Relaxed structures from a DFT study of the aqueous cleavage of the Si-Br bond of Si(SiH3)3-Br (a cluster model of silicon after a halogen's etch) by HF; 3 further explicit waters

They can include metastable forms and fragments. Learned potentials proposed many of the starting structures.

The reactants' complex (1 Br, 1 F, 16 H, 3 O and 4 Si atoms, singlet), relaxed in B3LYP-D4 in a continuum of water:
25
pbc="F F F"
Si -1.718 -2.24 0.769
Si -1.191 -0.078 1.521
Si 0.822 0.12 2.717
Si -1.565 1.624 -0.048
Br -2.856 0.433 3.086
F 1.78 1.397 -3.199
O 0.177 -0.879 -2.876
O 2.432 1.31 -0.867
O 0.894 -0.816 -0.257
H -0.643 -3.194 1.144
H -2.993 -2.696 1.382
H -1.878 -2.245 -0.708
H 1.645 1.217 2.147
H 0.538 0.434 4.142
H 1.594 -1.147 2.652
H -1.384 2.938 0.625
H -0.65 1.548 -1.211
H -2.969 1.527 -0.528
H 2.125 2.084 -0.368
H 0.587 -0.928 -1.196
H 0.65 -0.064 -3.141
H -0.763 -0.672 -2.992
H 1.905 0.539 -0.521
H 2.062 1.406 -2.22
H 1.4 -1.617 -0.053

The products' complex (1 Br, 1 F, 16 H, 3 O and 4 Si atoms, singlet), relaxed in B3LYP-D4 in a continuum of water:
25
pbc="F F F"
Si -2.083 2.844 -0.038
Si -0.324 1.865 -1.255
Si 1.477 1.136 0.071
Si -0.983 0.365 -2.941
Br -1.618 -0.585 0.334
F 0.322 3.156 -2.114
O 0.606 -2.915 -0.368
O 1.841 -2.701 1.812
O 0.231 -1.184 3.018
H -2.107 4.306 -0.339
H -1.895 2.697 1.427
H -3.407 2.291 -0.418
H 1.861 -0.268 -0.214
H 1.187 1.274 1.521
H 2.66 1.994 -0.229
H -0.279 -0.938 -2.84
H -0.628 0.96 -4.264
H -2.449 0.13 -2.942
H -0.121 -2.253 -0.27
H 0.162 -3.774 -0.464
H 1.367 -2.833 0.882
H 2.69 -2.25 1.651
H 1.226 -2.046 2.357
H 0.645 -0.361 3.327
H -0.382 -0.908 2.295

An intermediate (1 Br, 1 F, 16 H, 3 O and 4 Si atoms, singlet), relaxed in B3LYP-D4 in a continuum of water:
25
pbc="F F F"
Si -0.961 -3.464 -0.552
Si -0.523 -1.165 -0.585
Si 1.688 -0.505 -0.988
Si -2.216 0.232 -1.401
Br -0.332 -1.729 -3.407
F -0.64 -0.807 1.118
O 2.357 1.505 2.844
O -0.077 3.134 0.021
O -0.059 1.574 2.04
H -1.194 -3.919 0.852
H 0.185 -4.246 -1.082
H -2.18 -3.799 -1.33
H 2.514 -1.611 -1.534
H 1.743 0.653 -1.918
H 2.33 -0.068 0.288
H -3.287 -0.542 -2.079
H -2.855 0.968 -0.268
H -1.686 1.253 -2.34
H -0.311 0.66 1.741
H 2.452 1.148 3.743
H 2.853 0.892 2.274
H 0.342 2.745 -0.764
H -0.975 3.371 -0.264
H 0.915 1.533 2.382
H -0.082 2.189 1.211
